Relaxed surfaces of ScPdP (Pnma)

Miller indices refer to the conventional cell with roughly a = 6.6 Å, b = 3.9 Å, c = 7.6 Å. A slab's termination, or an adsorbate's site, needn't be the most stable one. Unless it was free, the lattice is the bulk crystal's, which may come from another functional.

A (210) slab (20 P, 20 Pd and 20 Sc atoms), relaxed in r2SCAN:
60
Lattice="7.513 0 0 0 10.0947 0 0 0 26.0615" pbc="T T F"
P 0.951 0.344 7.439
P 2.806 5.391 7.439
Sc 2.334 2.773 7.658
Sc 1.422 7.82 7.658
Pd 0.481 5.037 8.165
Pd 3.276 10.084 8.165
P 4.707 1.905 8.344
Pd 7.073 2.244 8.27
P 6.563 6.953 8.344
Pd 4.196 7.292 8.27
Sc 5.129 4.547 8.49
Sc 6.141 9.594 8.49
P 0.955 3.252 9.943
P 2.802 8.299 9.943
Sc 1.386 0.575 10.119
Sc 2.371 5.623 10.119
Pd 3.343 2.749 10.354
Pd 0.413 7.796 10.354
Pd 4.252 0.084 10.769
Pd 7.018 5.132 10.769
Sc 6.113 2.318 10.951
Sc 5.157 7.366 10.951
P 4.677 4.707 11.111
P 6.593 9.754 11.111
P 2.814 1.08 12.463
P 0.942 6.128 12.463
Sc 1.385 3.461 12.56
Sc 2.372 8.508 12.56
Pd 0.458 0.64 12.924
Pd 3.299 5.687 12.924
Pd 4.214 3.006 13.137
Pd 7.055 8.054 13.137
Sc 5.141 0.185 13.501
Sc 6.128 5.232 13.501
P 6.571 2.565 13.598
P 4.699 7.613 13.598
P 2.836 3.987 14.95
P 0.921 9.034 14.95
Sc 2.356 1.328 15.11
Sc 1.4 6.375 15.11
Pd 0.495 3.562 15.293
Pd 3.261 8.609 15.293
Pd 7.1 0.897 15.707
Pd 4.17 5.945 15.707
Sc 5.142 3.071 15.943
Sc 6.127 8.118 15.943
P 4.711 0.394 16.119
P 6.558 5.441 16.119
Sc 2.384 4.146 17.572
Sc 1.372 9.194 17.572
P 0.95 1.741 17.717
P 2.806 6.788 17.717
Pd 3.317 1.402 17.792
Pd 0.44 6.449 17.792
Pd 7.032 3.657 17.896
Pd 4.237 8.704 17.896
Sc 6.091 0.873 18.403
Sc 5.179 5.921 18.403
P 4.707 3.302 18.623
P 6.562 8.349 18.623
